Relaxed structures: amorphous Bi46Al40Te14 oxide

A learned potential made each cell by melting and quenching, and DFT then relaxed it at 0 K.

A cell of the glass, with its volume free (Al16Bi18O61Te5), relaxed in r2SCAN+rVV10:
100
Lattice="11.5301 0 0 0 11.5301 0 0 0 11.5301" pbc="T T T"
O 7.553 8.947 0.191
Bi 9.93 0.82 0.287
O 7.479 0.614 0.44
O 2.209 6.372 0.432
Bi 3.494 8.044 0.525
O 7.041 5.67 0.696
O 9.779 2.852 0.814
O 0.228 4.511 0.93
Al 1.96 4.718 0.88
O 5.101 10.65 0.884
O 4.901 4.251 1.286
O 10.261 9.237 1.35
O 1.669 1.378 1.533
Al 8.608 5.908 1.451
Al 8.493 8.974 1.658
Al 5.754 5.654 1.873
O 4.401 1.614 1.954
Te 11.288 7.796 2.039
O 10.619 0.254 2.2
Al 10.712 3.879 2.186
O 4.678 7.018 2.198
O 8.685 7.386 2.347
O 1.304 8.852 2.317
Bi 3.282 11.359 2.252
Al 4.051 3.267 2.459
O 2.524 4.267 2.539
O 9.236 4.761 2.577
O 7.026 2.719 2.682
Al 0.496 1.141 2.773
Bi 6.467 0.67 2.854
O 8.133 10.208 2.867
O 11.203 2.591 3.304
O 0.031 5.145 3.467
O 6.358 5.583 3.536
Al 1.709 5.069 3.933
O 10.919 7.931 3.904
O 1.367 0.307 4.042
O 3.621 9.034 4.043
O 4.587 11.488 3.968
Bi 9.797 10.542 4.088
O 4.534 3.355 4.166
O 2.341 6.712 4.189
Bi 4.517 7.085 4.304
Bi 6.857 3.675 4.52
Bi 9.865 5.758 4.569
O 9.307 1.012 4.727
Bi 1.513 8.721 4.675
Al 10.383 2.392 4.871
O 6.625 1.211 5.204
O 9.342 3.739 5.184
Al 4.32 10.246 5.164
O 2.103 4.207 5.363
Al 3.522 3.243 5.587
Al 1.59 0.668 5.788
O 8.387 10.441 5.898
O 0.212 2.051 5.951
O 5.55 9.294 5.953
O 2.925 10.754 6.113
O 2.888 1.787 6.297
O 11.302 5.557 6.323
Te 7.908 0.682 6.453
Bi 7.554 7.173 6.668
O 0.586 11.02 6.806
O 9.994 8.042 6.868
O 4.462 3.773 6.971
O 2.03 8.384 7.05
O 7.207 3.64 7.311
Bi 0.701 3.727 7.252
Al 10.564 6.521 7.607
Al 6.02 9.754 7.58
O 5.965 6.209 7.73
O 6.558 11.436 7.662
O 8.886 5.859 7.83
Al 5.788 4.466 7.892
Te 1.893 10.073 7.874
O 10.269 3.445 8.139
O 7.403 8.714 8.097
Bi 9.689 9.693 8.142
Al 8.647 4.073 8.152
Bi 4.33 1.873 8.256
O 4.69 9.374 8.636
Bi 3.931 7.412 8.81
O 0.234 9.445 8.869
O 2.375 2.098 9.037
O 0.054 6.248 9.003
O 5.274 3.749 9.433
O 9.596 8.29 9.722
O 8.262 3.909 9.906
O 2.394 8.374 10.016
Bi 7.728 7.295 10.387
Bi 0.262 7.826 10.361
O 5.324 1.23 10.468
Bi 10.418 4.216 10.604
O 0.217 1.718 10.691
O 4.939 7.252 10.695
Te 2.081 1.663 10.956
Te 6.197 11.136 10.972
Bi 6.423 3.305 11.213
O 2.515 3.438 11.335
O 9.504 6.113 11.452

A cell of the glass, with its volume free (Al15Bi17O60Te6), relaxed in r2SCAN+rVV10:
98
Lattice="11.3668 0 0 0 11.3668 0 0 0 11.3668" pbc="T T T"
O 6.829 7.588 0.019
Al 10.413 11.085 0.009
O 0.523 8.276 0.28
O 10.673 1.318 0.607
Al 6.151 6.081 0.594
Bi 9.311 8.279 0.569
Te 4.654 10.993 0.736
O 5.106 2.513 1.12
Al 9.442 2.436 1.159
O 4.515 5.904 1.199
Al 3.015 6.77 1.166
Bi 3.279 3.646 1.538
O 10.122 3.99 1.517
O 10.262 10.045 1.478
Al 11.268 5.293 1.797
O 7.345 5.532 1.81
O 1.677 10.844 1.795
O 1.661 5.787 1.859
O 2.972 8.322 1.948
O 10.157 6.719 1.997
O 5.493 10.11 2.116
O 1.818 2.169 2.249
O 8.369 1.82 2.4
O 8.245 8.397 2.414
Bi 0.964 8.903 2.377
Te 0.64 0.843 2.721
Bi 6.457 3.353 2.846
Bi 7.933 10.541 2.867
Bi 8.473 6.456 3.338
O 4.296 3.589 3.514
O 11.193 5.111 3.791
Bi 4.623 8.766 3.927
Al 8.609 1.828 4.246
O 10.455 2.256 4.233
O 8.51 3.761 4.332
O 6.664 1.686 4.383
O 6.903 9.421 4.384
O 9.125 0.051 4.466
O 1.307 0.379 4.514
Te 1.55 6.17 4.462
O 3.674 6.305 4.475
O 4.452 10.891 4.624
O 6.123 5.028 4.693
O 2.538 8.972 4.737
Al 10.376 3.954 4.918
O 2.104 4.427 4.853
Te 4.175 4.583 5.221
Al 5.541 0.727 5.372
Bi 2.676 10.73 5.868
Bi 10.793 1.012 6.011
O 9.539 5.137 6.093
Bi 7.479 4.222 6.23
O 4.338 1.535 6.33
O 8.709 1.973 6.271
O 0 3.215 6.303
O 1.116 6.487 6.341
O 5.219 8.628 6.303
Bi 7.244 9.25 6.461
O 6.671 11.329 6.53
O 7.529 6.406 6.956
O 4.269 5.888 7.092
O 0.513 9.427 7.124
Al 7.993 0.799 7.372
Al 1.297 7.876 7.413
Al 4.505 7.581 7.487
O 9.337 11.034 7.473
O 2.778 3.647 7.735
Te 9.274 6.411 7.694
Al 3.902 2.297 7.801
Bi 0.751 4.151 7.985
O 2.945 8.311 7.951
O 5.26 3.243 8.505
Bi 10.332 9.574 8.639
O 9.401 4.785 8.706
O 3.165 1.08 8.917
O 0.512 2.197 8.938
O 7.415 1.041 8.989
O 5.342 7.229 8.987
O 0.602 7.398 8.992
O 6.927 9.508 9.009
Bi 4.278 5.1 9.133
O 8.445 7.184 9.325
Al 6.809 7.876 9.664
Al 7.35 10.919 9.93
O 0.161 10.71 10.023
Bi 2.419 9.104 10.058
Te 1.806 1.602 10.163
Bi 6.339 2.603 10.475
O 2.583 3.252 10.612
O 6.278 4.884 10.614
Al 0.801 6.832 10.639
O 8.886 10.539 10.674
O 2.593 6.965 10.78
Bi 9.021 5.038 10.931
O 4.352 9.553 10.918
O 8.455 2.946 11.109
O 6.272 0.103 11.239
O 11.26 5.488 11.192

A cell of the glass, with its volume free (Al16Bi18O61Te5), relaxed in r2SCAN+rVV10:
100
Lattice="11.4264 0 0 0 11.4264 0 0 0 11.4264" pbc="T T T"
Bi 1.48 4.077 0.048
Te 4.205 7.225 0.024
O 2.234 10.551 0.017
O 2.414 6.646 0.369
O 6.456 3.985 0.467
O 8.788 1.984 0.688
Bi 7.95 6.367 0.938
O 5.126 10.713 0.929
O 0.183 8.961 1.249
Al 3.495 10.281 1.206
Al 7.418 2.892 1.349
O 5.024 6.147 1.337
Bi 0.611 11.099 1.493
Bi 3.85 2.087 1.603
O 1.689 2.617 1.694
O 3.389 8.636 1.85
Bi 10.243 2.648 2.105
O 0.904 5.075 2.098
O 8.527 8.125 2.078
O 6.272 1.958 2.264
Bi 1.525 7.489 2.328
O 2.719 11.297 2.446
O 8.431 3.709 2.628
O 3.602 4.154 2.772
Bi 5.631 8.43 2.841
Al 5.053 5.38 3.033
O 6.848 5.846 3.113
O 9.929 0.901 3.169
Te 1.785 4.108 3.537
O 0.515 10.368 3.706
Te 6.321 0.675 3.792
O 4.41 6.867 3.762
O 4.586 1.462 4.131
Bi 8.938 8 4.203
O 4.785 9.748 4.227
Al 10.465 11.132 4.326
O 1.914 5.791 4.354
O 5.511 4.255 4.466
Bi 7.633 4.45 4.505
O 9.185 9.998 4.619
Bi 2.565 10.568 4.608
O 6.891 8.353 4.688
O 2.054 8.264 4.846
O 7.169 1.96 4.944
Al 4.679 2.898 5.224
O 3.069 3.485 5.528
Bi 3.437 6.762 5.713
Al 5.955 9.456 5.736
O 6.066 11.244 5.694
O 10.983 0.542 5.784
Al 0.786 8.243 6.182
O 2.141 0.877 6.288
O 10.562 7.695 6.267
Al 6.649 1.108 6.728
Te 10.236 2.205 6.683
Al 2.15 2.575 6.695
O 0.477 3.144 6.666
O 4.683 8.586 6.703
O 1.053 9.845 6.71
O 5.394 2.466 6.766
O 8.39 5.906 6.946
O 8.36 0.727 7.125
Al 0.83 0.053 7.161
O 1.694 7.101 7.173
O 7.172 9.468 7.215
Al 9.715 6.896 7.581
Te 8.815 10.296 7.741
O 11.003 1.056 8.065
Bi 7.653 4.195 8.109
Bi 3.893 10.028 8.151
O 5.906 0.698 8.322
O 2.99 2.477 8.277
O 9.542 3.103 8.385
Al 4.798 2.129 8.515
O 10.759 5.991 8.719
O 8.937 8.149 8.66
O 1.727 11.317 8.823
Bi 6.804 7.733 8.961
Bi 1.384 6.89 9.232
O 5.669 3.449 9.283
O 2.661 8.809 9.407
O 5.491 9.521 9.541
O 8.361 10.7 9.511
Al 2.444 1.341 9.577
O 0.183 8.589 9.706
O 8.207 5.28 9.785
O 4.126 1.019 10.018
Al 1.272 10.021 10.016
Bi 10.375 1.658 10.139
Al 9.953 5.322 10.161
O 4.632 5.878 10.156
O 1.141 2.058 10.49
Bi 6.155 11.355 10.462
Al 5.175 4.252 10.75
O 11.163 10.882 10.695
O 10.639 3.902 10.969
O 7.096 7.846 11.057
Bi 9.921 8.859 11.099
O 3.714 3.493 11.38
O 10.016 6.622 11.379

A cell of the glass, with its volume free (Al15Bi19O63Te6), relaxed in r2SCAN+rVV10:
103
Lattice="11.5964 0 0 0 11.5964 0 0 0 11.5964" pbc="T T T"
Bi 8.65 6.012 0.01
O 0.152 7.671 0.105
O 7.058 1.039 0.263
O 10.604 0.86 0.448
O 9.15 8.053 0.618
Al 7.547 8.898 0.646
Al 2.17 0.905 0.709
O 1.787 10.793 0.673
O 2.354 6.329 0.763
Bi 4.951 6.701 1.091
O 3.861 1.262 1.181
Bi 11.101 2.836 1.515
O 8.367 10.436 1.501
Bi 3.481 9.856 1.568
Bi 10.583 10.638 1.582
O 10.159 5.591 1.686
Al 7.341 0.237 1.769
Bi 0.577 6.844 2.028
O 6.419 8.588 2.022
O 1.266 1.6 2.08
O 5.85 11.092 2.417
O 1.094 4.41 2.514
O 2.062 8.668 2.627
O 7.542 5.536 2.755
O 7.469 1.438 3.044
O 10.13 0.703 3.138
Al 9.271 5.183 3.121
Bi 4.942 1.323 3.313
O 9.479 3.487 3.459
O 4.925 4.987 3.587
Al 1.738 1.03 3.727
Te 6.338 9.442 3.709
Al 8.951 1.872 3.797
O 0.689 11.036 3.763
O 4.491 9.365 3.948
O 3.246 0.125 3.974
O 2.793 2.683 4.023
Te 2.266 4.47 3.983
Al 1.341 9.421 4.074
O 0.07 8.249 4.251
Te 6.488 5.58 4.356
O 9.66 6.154 4.495
O 6.136 7.416 4.494
Al 10.948 0.322 4.722
O 0.64 1.523 5.049
O 5.603 11.505 5.017
Al 10.3 7.66 5.116
O 9.008 8.835 5.241
O 0.939 4.347 5.339
O 9.432 1.37 5.421
Al 3.972 10.603 5.39
O 2.392 9.631 5.512
O 10.724 10.716 6.026
Al 0.892 2.796 6.205
Te 3.945 7.692 6.324
Te 8.918 10.282 6.516
Bi 9.829 4.99 6.62
O 4.845 9.299 6.577
O 10.861 7.088 6.721
Bi 6.011 0.856 6.934
O 3.999 0.162 6.978
Al 9.503 1.905 7.126
O 2.329 2.752 7.172
O 11.056 2.752 7.191
O 5.45 3.23 7.338
O 8.325 3.214 7.29
O 5.153 6.561 7.29
O 8.495 6.539 7.429
Bi 0.94 9.188 7.438
O 2.736 7.887 7.811
O 9.224 0.388 7.946
Bi 3.643 4.29 7.934
O 9.346 9.214 7.983
Al 9.955 7.495 8.228
Al 6.931 3.447 8.335
O 6.602 10.897 8.441
Bi 2.796 0.947 8.732
Bi 6.857 6.895 8.737
O 10.464 5.1 8.807
O 1.605 10.611 8.862
O 11.441 8.107 9.182
O 6.876 4.914 9.271
O 6.813 1.988 9.358
Te 11.516 3.669 9.458
O 3.68 3.048 9.649
Bi 5.112 9.864 9.633
O 10.17 2.388 9.744
O 2.22 5.448 9.743
O 9.182 7.303 9.864
Bi 7.995 0.156 9.952
Bi 11.339 0.297 10.042
O 4.465 0.271 10.144
Bi 1.971 7.507 10.415
O 1.514 1.506 10.784
Al 10.394 8.366 10.764
O 6.83 9.873 10.897
O 10.361 10.112 10.96
Bi 5.334 2.141 11.113
O 11.584 4.165 11.317
Bi 2.681 4.294 11.479
O 4.716 4.976 11.493
O 6.776 7.194 11.541
O 4.015 8.399 11.51

A cell of the glass, with its volume free (Al16Bi18O61Te5), relaxed in r2SCAN+rVV10:
100
Lattice="11.4168 0 0 0 11.4168 0 0 0 11.4168" pbc="T T T"
Te 4.715 0.38 0.072
Al 6.517 3.301 0.137
Al 0.552 3.729 0.126
O 5.584 10.109 0.084
O 8.792 10.207 0.128
O 6.491 1.226 0.156
O 0.57 5.463 0.369
O 3.007 10.227 0.422
Al 9.271 8.58 0.654
Al 6.8 6.648 0.866
O 10.652 2.845 1.038
Te 1.128 10.675 1.081
O 5.183 7.235 1.196
Bi 3.475 3.087 1.276
O 3.375 5.213 1.345
O 1.653 7.518 1.427
O 1.782 0.963 1.542
O 6.22 3.382 1.888
O 1.444 3.673 1.917
O 10.789 -0.001 2.009
Al 1.587 5.554 1.979
Bi 7.184 11.114 2.322
O 9.275 8.536 2.409
Bi 9.452 4.937 2.456
O 7.457 6.466 2.479
Bi 0.149 2.078 2.809
O 1.41 9.823 2.765
O 0.026 5.661 2.941
Bi 4.51 6.116 2.967
Al 1.909 8.072 3.132
O 5.944 9.515 3.134
O 5.694 0.884 3.202
Al 5.814 2.634 3.399
O 2.408 6.278 3.443
Al 8.136 7.574 3.685
O 3.619 8.382 3.689
O 8.739 0.427 3.75
O 4.212 3.348 3.79
O 9.739 3.325 3.783
Bi 10.228 10.139 3.782
Te 4.428 10.055 4.097
O 9.415 6.364 4.193
Al 11.186 6.428 4.506
O 8.256 9.187 4.519
O 0.72 7.955 4.564
O 6.868 2.927 4.804
O 6.985 7.003 5.2
Bi 8.897 1.921 5.337
O 11.253 0.344 5.386
Al 3.441 3.371 5.364
O 1.718 3.11 5.718
O 2.176 10.034 5.732
Te 1.67 0.497 5.766
O 5.141 9.581 5.774
O 3.267 5.067 5.966
O 0.085 5.619 5.982
Bi 8.246 5.488 6.229
Al 1.352 8.523 6.179
Al 6.085 3.067 6.427
Al 1.491 4.739 6.443
Bi 7.441 8.927 6.405
O 4.454 2.486 6.477
O 9.164 7.418 6.575
O 8.606 11.195 6.668
O 6.102 4.795 6.848
Bi 4.661 6.433 6.867
O 2.347 7.431 7.14
O 11.384 8.96 7.142
O 7.279 2.194 7.308
O 1.481 0.502 7.607
O 10.27 2.14 7.645
Al 7.543 0.614 7.883
Bi 4.215 10.567 7.961
O 6.27 10.875 8.027
Bi 10.387 10.86 7.951
O 1.553 4.901 8.207
Bi 10.359 7.369 8.298
O 8.545 5.74 8.468
Al 2.266 6.47 8.63
O 9.194 9.092 8.725
Te 0.283 2.379 8.788
O 3.938 5.798 8.841
O 4.539 8.797 9.036
Bi 3.57 3.54 9.161
O 8.459 0.253 9.337
O 4.239 0.592 9.685
O 11.162 0.959 9.988
O 10.93 3.654 10.003
O 1.759 7.385 10.01
Bi 7.401 9.618 9.998
Bi 8.902 4.986 10.4
O 8.077 3.027 10.625
O 2.155 3.247 10.821
O 4.891 3.353 10.804
Bi 3.836 8.318 11.081
Bi 9.242 1.157 11.186
O 10.623 7.942 11.213
O 6.936 5.138 11.386
Al 0.71 7.159 11.395
O 7.851 7.736 11.384

A cell of the glass, with its volume free (Al16Bi18O63Te6), relaxed in r2SCAN+rVV10:
103
Lattice="11.5748 0 0 0 11.5748 0 0 0 11.5748" pbc="T T T"
Bi 6.421 2.437 0.232
O 8.597 6.775 0.259
Al 5.078 8.2 0.513
Bi 10.018 8.305 0.494
O 1.474 1.764 0.61
O 6 9.655 0.642
O 0.178 10.876 0.978
O 10.053 1.475 1.077
O 4.244 2.134 1.057
O 4.348 5.037 1.4
Al 0.152 0.983 1.501
O 7.071 4.612 1.521
Bi 9.146 5.045 1.518
O 3.611 8.606 1.678
O 7.221 1.53 1.87
Bi 2.841 3.472 1.938
O 11.179 7.244 1.905
Bi 1.475 9.236 2.046
O 5.815 7.418 2.059
Al 5.824 5.69 2.167
Al 8.87 1.546 2.412
O 2.678 11.175 2.418
O 9.174 0 3.144
O 8.85 6.413 3.124
O 0.535 1.212 3.207
O 9.204 3.079 3.174
Bi 5.027 9.045 3.263
O 10.001 8.998 3.362
Al 10.531 7.197 3.638
O 3.947 2.931 3.877
O 5.796 5.287 3.908
O 11.165 5.349 3.965
Te 2.058 0.285 4.071
Bi 6.001 3.186 4.309
O 0.962 10.323 4.386
Te 9.509 10.398 4.501
O 0.653 7.552 4.588
O 3.975 7.733 4.56
Al 8.237 6.263 4.77
O 7.685 9.937 4.812
Te 1.316 5.77 4.887
O 3.565 10.561 4.929
Bi 9.978 3.539 5.071
O 9.685 7.158 5.343
O 8.247 4.639 5.369
O 6.924 7.285 5.371
O 8.8 1.364 5.766
Bi 4.989 6.304 5.804
Bi 1.934 9.11 6.032
O 5.465 3.901 6.24
Al 7.312 8.826 6.166
Bi 5.067 11.522 6.189
Bi 1.988 2.823 6.285
O 0.577 4.644 6.261
O 2.254 6.541 6.553
O 5.778 9.481 6.737
Al 10.007 7.916 6.862
O 3.723 1.593 7.049
O 1.747 11.151 6.953
O 8.628 8.868 7.244
O 11.447 8.967 7.164
O 6.555 1.436 7.532
Te 8.415 1.222 7.57
O 3.035 4.093 7.661
O 1.168 1.827 7.973
O 8.949 2.984 7.951
Bi 5.012 3.038 8.082
Al 2.21 5.625 8.096
O 5.893 7.257 8.121
O 4.229 11.007 8.122
Bi 11.441 11.348 8.066
O 10.427 6.904 8.239
Al 2.706 0.502 8.313
Te 4.886 8.928 8.467
O 1.666 8.038 8.937
Al 11.473 8.266 8.946
O 0.871 5.089 9.073
O 3.372 6.219 9.361
O 7.12 4.654 9.52
Al 10.939 5.782 9.535
O 6.307 9.595 9.489
O 1.601 11.212 9.512
Al 8.595 3.68 9.556
O 3.167 1.723 9.742
O 10.951 9.759 9.669
Bi 7.363 6.771 9.78
Bi 1.199 2.839 10.183
O 9.877 4.624 10.184
O 10.957 0.668 10.263
O 8.378 2.23 10.536
O 11.262 7.241 10.54
O 3.933 8.612 10.62
Te 2.314 7.587 10.655
Bi 4.429 4.882 10.758
Al 0.428 10.701 10.776
O 5.683 0.555 10.915
Al 6.675 10.63 10.964
O 8.345 11.071 11.046
Al 9.398 0.858 11.074
O 5.657 6.724 11.125
O 2.453 4.222 11.349
O 1.46 9.222 11.391
Bi 3.547 0.45 11.528
